Relaxed surfaces of MgBaGe (P4/nmm)

Miller indices refer to the conventional cell with roughly a = 4.7 Å, c = 7.9 Å. A slab's termination, or an adsorbate's site, needn't be the most stable one. Unless it was free, the lattice is the bulk crystal's, which may come from another functional.

A (001) slab (4 Ba, 4 Ge and 4 Mg atoms), relaxed in r2SCAN:
12
Lattice="4.675 0 0 0 4.675 0 0 0 29.0364" pbc="T T F"
Ba 3.506 3.506 7.904
Ge 1.169 1.169 8.965
Mg 3.506 1.169 10.571
Mg 1.169 3.506 10.571
Ge 3.506 3.506 12.183
Ba 1.169 1.169 13.242
Ba 3.506 3.506 15.794
Ge 1.169 1.169 16.853
Mg 3.506 1.169 18.465
Mg 1.169 3.506 18.465
Ge 3.506 3.506 20.072
Ba 1.169 1.169 21.132

A (111) slab (10 Ba, 10 Ge and 10 Mg atoms), relaxed in r2SCAN:
30
Lattice="6.6115 0 0 3.3058 8.5629 0 0 0 29.7976" pbc="T T F"
Ba 3.306 1.855 8.101
Ge 6.612 1.019 8.25
Mg 4.761 7.441 8.976
Mg 8.462 7.441 8.976
Ba 6.612 4.217 9.238
Ge 3.306 5.177 9.672
Ge 6.612 8.133 10.913
Ba 6.612 0.679 11.576
Mg 4.94 6.04 11.849
Mg 8.283 6.04 11.849
Ba 3.306 2.935 12.27
Ge 6.612 3.956 12.746
Ge 3.306 6.88 14.052
Ba 6.612 7.803 14.377
Mg 4.944 4.734 14.899
Mg 8.279 4.734 14.899
Ba 6.612 1.665 15.42
Ge 3.306 2.589 15.746
Ge 6.612 5.512 17.051
Ba 3.306 6.534 17.528
Mg 1.672 3.429 17.949
Mg 4.94 3.429 17.949
Ba 3.306 0.227 18.222
Ge 6.612 1.335 18.885
Ge 3.306 4.291 20.126
Ba 6.612 5.252 20.559
Mg 1.851 2.027 20.822
Mg 4.761 2.027 20.822
Ge 6.612 8.45 21.547
Ba 3.306 7.613 21.696

A (101) slab (8 Ba, 8 Ge and 8 Mg atoms), relaxed in r2SCAN:
24
Lattice="4.675 0 0 0 9.1788 0 0 0 31.1859" pbc="T T F"
Ba 3.506 0.476 7.985
Mg 3.506 6.028 8.659
Ge 1.169 7.599 9.141
Ge 3.506 3.538 9.763
Mg 1.169 4.887 10.382
Ba 1.169 1.506 11.24
Ba 3.506 7.254 11.908
Mg 3.506 3.811 12.552
Ge 1.169 5.221 13.357
Ge 3.506 1.224 13.77
Mg 1.169 2.635 14.587
Ba 1.169 8.316 15.256
Ba 3.506 4.934 15.93
Mg 3.506 1.436 16.599
Ge 1.169 2.846 17.416
Ge 3.506 8.029 17.829
Mg 1.169 0.259 18.634
Ba 1.169 5.996 19.278
Ba 3.506 2.565 19.945
Mg 3.506 8.363 20.804
Ge 1.169 0.533 21.423
Ge 3.506 5.651 22.045
Mg 1.169 7.222 22.527
Ba 1.169 3.595 23.201

A (100) slab (6 Ba, 6 Ge and 6 Mg atoms), relaxed in r2SCAN:
18
Lattice="4.675 0 0 0 7.899 0 0 0 27.4876" pbc="T T F"
Ba 3.506 5.41 7.841
Mg 1.169 0.652 7.991
Ge 3.506 1.957 8.157
Ge 1.169 6.431 10.041
Mg 3.506 0.191 10.231
Ba 1.169 2.909 10.409
Ba 3.506 5.295 12.484
Mg 1.169 0.064 12.551
Ge 3.506 1.649 12.705
Ge 1.169 6.25 14.783
Mg 3.506 7.835 14.937
Ba 1.169 2.604 15.004
Ba 3.506 4.99 17.078
Mg 1.169 7.708 17.257
Ge 3.506 1.468 17.446
Ge 1.169 5.942 19.33
Mg 3.506 7.247 19.497
Ba 1.169 2.489 19.647

A (211) slab (12 Ba, 12 Ge and 12 Mg atoms), relaxed in r2SCAN:
36
Lattice="9.1788 0 0 -4.4165 9.3059 0 0 0 28.1091" pbc="T T F"
Ge -3.179 8.246 8.471
Ba -0.279 6.714 8.746
Mg 3.562 7.111 8.758
Ba 3.008 1.54 8.936
Mg 8.744 0.619 9.632
Ge 3.209 4.737 10.033
Ge 1.735 9.092 10.025
Ba 6.306 3.17 10.743
Mg 0.796 3.759 10.741
Ba 5.478 7.146 11.483
Mg 1.913 6.681 11.556
Ge 0.852 1.357 12.039
Ge -0.696 5.63 12.047
Mg 7.457 0.288 12.55
Ba -0.481 9.053 12.689
Ba 2.959 3.805 13.304
Mg -0.594 3.237 13.561
Ge 6.018 2.205 14.027
Ge 3.161 7.19 14.082
Mg 0.594 6.158 14.548
Ba 6.22 5.589 14.805
Ba 0.481 0.341 15.42
Mg 1.722 9.106 15.559
Ge 0.696 3.764 16.062
Ge -0.852 8.038 16.07
Ba 3.701 2.249 16.626
Mg 7.266 2.713 16.553
Mg -0.796 5.635 17.368
Ba 2.872 6.224 17.366
Ge 7.444 0.302 18.084
Ge 5.97 4.658 18.076
Mg 0.435 8.775 18.477
Ba -3.008 7.854 19.173
Mg 5.617 2.283 19.351
Ba 0.279 2.68 19.363
Ge 3.179 1.149 19.638

A (110) slab (20 Ba, 20 Ge and 20 Mg atoms), relaxed in r2SCAN with the first 32 atoms held:
60
Lattice="6.6115 0 0 0 15.798 0 0 0 32.3288" pbc="T T F"
Ge 0 1.619 12.859
Ba 3.306 2.669 12.859
Ba 0 5.23 12.859
Ge 3.306 6.28 12.859
Ge 0 9.518 12.859
Ba 3.306 10.568 12.859
Ba 0 13.129 12.859
Ge 3.306 14.179 12.859
Mg 1.653 0 14.512
Mg 4.959 0 14.512
Mg 1.653 7.899 14.512
Mg 4.959 7.899 14.512
Ge 3.306 1.619 16.164
Ba 0 2.669 16.164
Ba 3.306 5.23 16.164
Ge 0 6.28 16.164
Ge 3.306 9.518 16.164
Ba 0 10.568 16.164
Ba 3.306 13.129 16.164
Ge 0 14.179 16.164
Mg 1.653 0 17.817
Mg 4.959 0 17.817
Mg 1.653 7.899 17.817
Mg 4.959 7.899 17.817
Ge 0 1.619 19.47
Ba 3.306 2.669 19.47
Ba 0 5.23 19.47
Ge 3.306 6.28 19.47
Ge 0 9.518 19.47
Ba 3.306 10.568 19.47
Ba 0 13.129 19.47
Ge 3.306 14.179 19.47
Mg 1.653 0 8.169
Mg 4.959 0 8.169
Ba 3.306 6.065 9.025
Ba 0 9.733 9.025
Ge 3.306 1.658 9.489
Ge 0 14.14 9.489
Ba 0 2.954 9.572
Ba 3.306 12.844 9.572
Ge 0 6.327 9.693
Ge 3.306 9.471 9.693
Mg 1.653 0 11.225
Mg 4.959 0 11.225
Mg 1.653 7.899 11.324
Mg 4.959 7.899 11.324
Mg 1.653 0 21.005
Mg 4.959 0 21.005
Mg 1.653 7.899 21.104
Mg 4.959 7.899 21.104
Ge 3.306 1.572 22.636
Ge 0 14.226 22.636
Ba 3.306 4.945 22.756
Ge 0 6.241 22.839
Ge 3.306 9.557 22.839
Ba 0 10.853 22.756
Ba 0 1.834 23.304
Ba 3.306 13.964 23.304
Mg 1.653 7.899 24.16
Mg 4.959 7.899 24.16

A (113) slab (10 Ba, 10 Ge and 10 Mg atoms), relaxed in r2SCAN:
30
Lattice="6.6115 0 0 3.3058 12.6786 0 0 0 26.1536" pbc="T T F"
Ba 6.612 1.874 8.101
Ge 3.306 2.57 8.844
Mg 1.865 4.852 9.186
Mg 4.747 4.852 9.186
Ge 3.306 7.099 9.492
Ba 6.612 7.746 9.816
Ba 6.611 12.121 9.889
Ge 6.612 0.121 10.83
Mg 1.668 2.341 11.167
Mg 4.943 2.341 11.167
Ge 6.612 4.592 11.192
Ba 3.306 9.556 11.762
Ba 3.306 5.252 12.364
Ge 6.612 10.151 12.686
Mg 4.966 12.428 13.077
Mg 8.257 12.428 13.077
Ge 3.306 2.027 13.467
Ba 6.612 6.926 13.789
Ba 6.611 2.622 14.391
Ge 3.306 7.586 14.962
Mg 4.974 9.837 14.987
Mg 8.249 9.837 14.987
Ge 3.306 12.057 15.323
Ba 3.306 0.057 16.264
Ba 3.306 4.432 16.338
Ge 6.611 5.079 16.662
Mg 5.17 7.326 16.967
Mg 8.053 7.326 16.967
Ge 6.611 9.608 17.31
Ba 3.306 10.304 18.052

A (203) slab (12 Ba, 12 Ge and 12 Mg atoms), relaxed in r2SCAN with the first 16 atoms held:
36
Lattice="4.675 0 0 0 21.1254 0 0 0 26.2883" pbc="T T F"
Ba 1.169 3.135 11.372
Mg 1.169 6.683 11.396
Mg 3.506 17.246 11.396
Ba 3.506 20.793 11.42
Ge 3.506 14.483 12.07
Ge 1.169 18.456 12.471
Mg 3.506 5.131 13.144
Ba 1.169 12.146 13.12
Mg 1.169 15.694 13.144
Ba 3.506 8.679 13.168
Ge 3.506 2.369 13.818
Ge 1.169 6.342 14.219
Ba 1.169 0.032 14.869
Mg 1.169 3.579 14.892
Mg 3.506 14.142 14.892
Ba 3.506 17.69 14.916
Ba 3.506 2.893 8.002
Mg 3.506 20.358 8.02
Ge 3.506 17.779 8.728
Ge 1.169 0.671 8.795
Ba 1.169 15.541 9.43
Mg 1.169 18.938 9.528
Ba 3.506 11.574 9.631
Mg 3.506 7.995 9.77
Ge 3.506 5.43 10.411
Ge 1.169 9.456 10.561
Ge 3.506 11.369 15.727
Ge 1.169 15.395 15.877
Mg 1.169 12.83 16.518
Ba 1.169 9.251 16.658
Mg 3.506 1.887 16.761
Ba 3.506 5.284 16.859
Ge 3.506 20.154 17.494
Ge 1.169 3.046 17.561
Mg 1.169 0.467 18.268
Ba 1.169 17.932 18.286
